Relaxed surfaces of Ag2CdGeTe2Se2 (C2)

Miller indices refer to the conventional cell with roughly a = 13.9 Å, b = 6.2 Å, c = 6.2 Å, beta = 115.5°. A slab's termination, or an adsorbate's site, needn't be the most stable one. Unless it was free, the lattice is the bulk crystal's, which may come from another functional.

A (100) slab (6 Ag, 3 Cd, 3 Ge, 6 Se and 6 Te atoms), relaxed in r2SCAN+rVV10:
24
Lattice="6.1015 0 0 0 6.072 0 0 0 32.8864" pbc="T T F"
Ag 0.125 6.01 8.468
Te 4.572 1.922 8.607
Se 1.704 4.17 8.838
Cd 3.097 0.026 10.208
Ge 0.144 3.074 10.286
Se 1.363 1.544 11.668
Te 4.752 4.477 11.905
Ag 2.916 2.896 13.239
Ag 5.973 0.325 13.473
Te 1.697 4.842 14.824
Se 4.433 1.649 15.042
Ge 3.195 0.16 16.443
Cd 0.046 3.196 16.443
Se 4.433 4.743 17.845
Te 1.697 1.55 18.063
Ag 5.973 6.067 19.413
Ag 2.916 3.496 19.647
Te 4.752 1.915 20.982
Se 1.363 4.848 21.218
Ge 0.144 3.318 22.6
Cd 3.097 0.294 22.678
Se 1.704 2.222 24.048
Te 4.572 4.469 24.279
Ag 0.125 0.381 24.419

A (11-2) slab (8 Ag, 4 Cd, 4 Ge, 8 Se and 8 Te atoms), relaxed in r2SCAN+rVV10 with the first 13 atoms held:
32
Lattice="7.4647 0 0 -0.1377 11.4935 0 0 0 24.5747" pbc="T T F"
Te 0.908 3.177 10.195
Cd 3.553 4.095 10.66
Se 2.16 10.846 10.933
Ag 4.819 0.121 11.051
Se 3.679 6.624 11.594
Ge 5.925 7.31 12.041
Te 4.879 2.428 12.534
Ag -0.032 3.522 12.748
Te 5.742 9.782 12.862
Cd 0.921 10.7 13.327
Se 7.131 5.958 13.6
Ag 2.187 6.726 13.718
Se 1.186 1.735 14.26
Te 2.654 0.374 7.277
Te 3.02 9.12 7.343
Se 4.078 4.449 8.11
Ag 4.709 2.037 8.427
Se 6.359 0.089 8.813
Cd 5.353 9.061 8.849
Ag 6.39 4.598 9.055
Ge 1.121 0.696 9.415
Te 7.241 7.234 9.791
Ag 2.459 8.358 9.983
Ge 3.477 2.427 14.742
Te 2.062 9.021 15.254
Cd 5.347 6.305 15.51
Ag 4.639 10.162 15.474
Te 3.035 4.815 15.721
Ag 6.845 0.865 15.85
Se 4.404 1.108 16.455
Ge 0.007 9.961 16.695
Se 5.798 8.339 17.097

A (22-1) slab (8 Ag, 4 Cd, 4 Ge, 8 Se and 8 Te atoms), relaxed in r2SCAN+rVV10 with the first 13 atoms held:
32
Lattice="7.4647 0 0 -0.2917 11.5436 0 0 0 24.4267" pbc="T T F"
Ag 2.599 0.174 10.335
Te -0.246 10.781 10.939
Cd 1.059 4.074 11.088
Te 5.879 3.091 11.389
Ag 7.158 8.09 11.468
Se 4.637 7.454 11.916
Ge 6.063 0.739 12.511
Se 3.525 11.478 12.664
Ag 4.939 5.108 12.991
Te 2.386 4.171 13.594
Cd 3.399 9.008 13.743
Te 0.754 8.025 14.044
Ag 2.325 1.481 14.124
Se 6.176 1.607 7.275
Ge 0.419 3.187 7.746
Te 4.499 5.976 7.897
Ag 7.083 5.566 8.353
Te 3.08 9.682 8.569
Ag 4.784 3.369 8.748
Cd 5.375 11.188 8.921
Se 2.22 2.495 9.225
Ge 3.493 7.404 9.798
Se 1.232 6.569 10.079
Se 7.306 0.67 14.535
Ge 1.027 5.701 15.241
Ag 6.407 9.677 15.178
Se 6.206 4.829 15.333
Cd 5.566 2.284 15.71
Ag 4.198 5.923 16.316
Te 4.071 9.642 16.469
Te 3.503 0.77 16.702
Se 1.951 5.889 17.326

A (310) slab (8 Ag, 4 Cd, 4 Ge, 8 Se and 8 Te atoms), relaxed in r2SCAN+rVV10 with the first 12 atoms held:
32
Lattice="6.072 0 0 -2.8763 11.0411 0 0 0 27.4579" pbc="T T F"
Te 1.686 3.031 11.543
Ag 3.168 0.681 11.76
Te -1.686 9.895 12.279
Cd 0 7.655 12.715
Se 4.488 5.482 12.95
Ag -0.292 3.233 13.432
Se 4.46 1.076 14.026
Ge 3.036 10.274 14.483
Te 1.686 8.089 14.956
Ag 3.168 5.739 15.173
Te 1.19 3.911 15.692
Cd 2.876 1.672 16.128
Se 1.688 2.069 7.416
Te -1.11 9.05 7.619
Ge 2.657 0.251 8.313
Te 4.23 4.828 8.774
Ag -0.268 7 9.173
Cd -0.093 2.713 9.34
Se 4.603 0.318 9.597
Ag 3.308 9.125 9.782
Se 1.758 7.189 10.719
Ge 3.045 5.192 11.05
Se -1.493 10.45 16.307
Ag 0.259 8.468 17.295
Se -1.508 6.29 17.352
Ge -0.265 4.289 17.849
Ag 2.814 10.097 18.072
Te 4.725 1.923 18.312
Cd 2.419 6.817 18.859
Ag 2.66 3.13 19.322
Se 0.919 4.789 19.848
Te 1.155 9.058 19.813

A (110) slab (12 Ag, 6 Cd, 6 Ge, 12 Se and 12 Te atoms), relaxed in r2SCAN+rVV10 with the first 22 atoms held:
48
Lattice="7.4647 0 0 -2.7854 11.2064 0 0 0 30.8114" pbc="T T F"
Se 2.536 0.658 11.798
Se 4.875 6.261 11.798
Cd 6.114 4.027 12.67
Cd 0.989 9.63 12.67
Te 1.294 4.75 13.401
Te 3.633 10.354 13.401
Ag 2.234 2.214 13.856
Ag 4.574 7.818 13.856
Te 4.787 2.754 14.831
Te -0.338 8.357 14.831
Ge 6.235 0.686 15.504
Ge 1.11 6.29 15.504
Se 1.016 1.322 16.019
Se 3.356 6.925 16.019
Ag 4.848 4.872 16.573
Ag -0.277 10.475 16.573
Se -0.096 5.22 17.268
Se 2.244 10.823 17.268
Cd 1.143 2.986 18.141
Cd 3.482 8.589 18.141
Te 3.787 3.709 18.872
Te -1.338 9.312 18.872
Te 4.106 0.591 7.794
Te -1.171 5.848 7.802
Cd -0.985 10.739 8.67
Te 2.579 3.904 9.024
Ag 1.623 9.476 9.044
Ag -0.086 3.847 9.243
Te 4.426 9.109 9.212
Ge -1.409 7.125 9.925
Ge 3.807 1.929 10.091
Se 6.094 2.206 10.731
Se 0.788 7.821 10.712
Ag 0.109 0.001 10.989
Ag 2.378 5.705 11.017
Ag -0.634 6.642 19.43
Ag 4.76 1.123 19.453
Te 2.025 7.382 20.184
Te -0.079 1.738 20.331
Ge 3.609 5.433 20.882
Ge -1.532 10.71 21.06
Ag 0.018 4.237 21.492
Se 0.832 11.073 21.531
Se 5.701 6.046 21.694
Cd 3.02 2.29 21.797
Ag 3.001 9.258 21.78
Se 2.377 4.526 22.727
Se -2.467 10.055 23.026

A (20-1) slab (6 Ag, 3 Cd, 3 Ge, 6 Se and 6 Te atoms), relaxed in r2SCAN+rVV10 with the first 10 atoms held:
24
Lattice="6.1015 0 0 -3.0508 6.9537 0 0 0 29.4896" pbc="T T F"
Te 1.695 3.504 11.504
Ag 2.919 1.305 12.593
Se -1.587 6.143 12.985
Cd 0.082 4.163 13.744
Se 4.514 2.183 14.502
Ag 5.97 0.068 14.894
Te 1.695 4.822 15.983
Ge 3.242 2.768 16.44
Te 1.695 0.714 16.897
Ag -0.131 5.468 17.986
Se 1.63 1.837 6.992
Ag 3.104 3.504 8.039
Cd 2.725 0.325 8.707
Ag 0.449 2.523 9.182
Se -1.357 4.869 9.309
Te 4.87 0.71 10.54
Ge 3.256 5.526 11.056
Se 4.422 3.393 18.381
Cd -0.021 1.431 19.049
Se 1.816 6.072 19.789
Ag 2.991 3.805 20.625
Ge -0.353 6.465 20.637
Te 0.997 2.226 21.533
Te -0.811 4.319 22.112
